Relaxed surfaces of Ti3NbAl2 (P-3m1)

Miller indices refer to the conventional cell with roughly a = 4.6 Å, c = 5.5 Å. A slab's termination, or an adsorbate's site, needn't be the most stable one. Unless it was free, the lattice is the bulk crystal's, which may come from another functional.

A (11-20) slab with OH added as an adsorbate (Al8HNb4OTi12), relaxed in RPBE with the first 12 atoms held:
26
Lattice="5.5343 0 0 0 8.0138 0 0 0 21.7201" pbc="T T F"
Al 1.273 2.595 6.034
Al 4.261 5.418 6.034
Ti 4.022 2.666 6.214
Ti 1.512 5.348 6.214
Ti 0 0 6.29
Nb 2.767 0 6.305
Nb 2.767 4.007 8.35
Ti 1.517 1.333 8.418
Ti 0 4.007 8.384
Ti 4.018 6.681 8.418
Al 4.247 1.336 8.514
Al 1.287 6.678 8.514
Al 1.297 2.653 10.74
Al 4.251 5.358 10.727
Nb 2.764 0.007 10.837
Ti 5.525 0.001 10.797
Ti 4.024 2.697 10.769
Ti 1.529 5.332 10.806
Nb 2.821 4.076 12.922
Al 4.217 1.353 13.038
Ti 5.504 4.05 12.953
Ti 4.018 6.667 13.029
Ti 1.508 1.35 13.098
Al 1.279 6.634 13.168
O 1.274 3.069 14.293
H 1.242 3.095 15.264
